Relaxed crystal structures

Mo3S4 (R-3), relaxed in r2SCAN:
{"group": "R-3", "cell": {"a": 9.243, "c": 10.955}, "sites": [["Mo", "18f", 0.0137, 0.1743, 0.3896], ["S", "6c", 0, 0, 0.2206], ["S", "18f", 0.019, 0.3785, 0.2476]]}

Ta3S4 (P63/m), relaxed in r2SCAN:
{"group": "P6_3/m", "cell": {"a": 9.634, "c": 3.34}, "sites": [["Ta", "6h", 0.4846, 0.1099, 0.25], ["S", "2c", "1/3", "2/3", 0.25], ["S", "6h", 0.3461, 0.2851, 0.25]]}

Nb3S4 (P63/m), relaxed in r2SCAN:
{"group": "P6_3/m", "cell": {"a": 9.647, "c": 3.385}, "sites": [["Nb", "6h", 0.4851, 0.1117, 0.25], ["S", "2c", "1/3", "2/3", 0.25], ["S", "6h", 0.3461, 0.2881, 0.25]]}

Ce3S4 (I-43d), relaxed in r2SCAN:
{"group": "I-43d", "cell": {"a": 8.681}, "sites": [["Ce", "12a", 0.375, 0, 0.25], ["S", "16c", 0.0736, 0.0736, 0.0736]]}

Rh3S4 (C2/m), relaxed in r2SCAN:
{"group": "C2/m", "cell": {"a": 10.415, "b": 10.812, "c": 6.264, "beta": 107.86}, "sites": [["Rh", "2a", 0, 0, 0], ["Rh", "4h", 0, 0.1604, 0.5], ["Rh", "4i", 0.3504, 0, 0.5535], ["Rh", "8j", 0.1372, 0.3539, 0.0498], ["S", "4i", 0.1181, 0, 0.3888], ["S", "4i", 0.4158, 0, 0.2266], ["S", "8j", 0.126, 0.1583, 0.886], ["S", "8j", 0.1498, 0.2907, 0.3997]]}
